Relaxed structures: Pm-3m RbAu(110) on Pm-3m CsCl(110)

1 cell of RbAu(110) on 1 of CsCl(110), with [001] along [001]; the film is strained by +1.1% and +1.1% in the plane and −0.4% along its normal. The learned potential PET-MAD placed the film on the substrate, for up to three pairs of terminations. DFT then relaxed up to 6 Å on each side of the interface, with the rest of the substrate held and the rest of the film rigid, and the same atoms of each slab alone.

The interface (8 Au, 7 Cl, 7 Cs and 8 Rb atoms), relaxed in r2SCAN+rVV10:
30
Lattice="4.0925 0 0 0 5.7877 0 0 0 53.76" pbc="T T F"
Cs 0.004 -0.001 6.796
Cl 2.047 2.89 6.816
Cl 2.044 0.001 9.662
Cs 0.008 2.9 9.684
Cs 0 0 12.595
Cl 2.046 2.894 12.595
Cl 2.046 0 15.489
Cs 0 2.894 15.489
Cs 0 0 18.382
Cl 2.046 2.894 18.382
Cl 2.041 0.004 21.306
Cs 0.001 2.899 21.292
Cs 4.078 0.007 24.172
Cl 2.035 2.9 24.249
Rb 0.001 2.907 26.967
Au 2.049 0.027 27.225
Au 2.055 2.841 29.856
Rb 0.013 5.745 29.934
Rb 0.013 2.871 32.714
Au 2.059 5.765 32.714
Au 2.059 2.871 35.563
Rb 0.013 5.765 35.563
Rb 0.013 2.871 38.413
Au 2.059 5.765 38.413
Au 2.059 2.871 41.262
Rb 0.013 5.765 41.262
Rb 0.009 2.874 44.055
Au 2.056 5.77 44.13
Au 2.051 2.883 46.788
Rb 0.009 5.773 46.964

The strained slab of Pm-3m RbAu(110) alone (8 Au and 8 Rb atoms), relaxed in r2SCAN+rVV10:
16
Lattice="4.0925 0 0 0 5.7877 0 0 0 33.6" pbc="T T F"
Rb 0.01 2.88 6.824
Au 2.051 5.777 6.999
Au 2.056 2.873 9.658
Rb 0.011 5.766 9.732
Rb 0.013 2.871 12.526
Au 2.059 5.765 12.526
Au 2.059 2.871 15.375
Rb 0.013 5.765 15.375
Rb 0.013 2.871 18.224
Au 2.059 5.765 18.224
Au 2.059 2.871 21.074
Rb 0.013 5.765 21.074
Rb 0.009 2.874 23.867
Au 2.056 5.77 23.942
Au 2.051 2.883 26.6
Rb 0.009 5.773 26.776
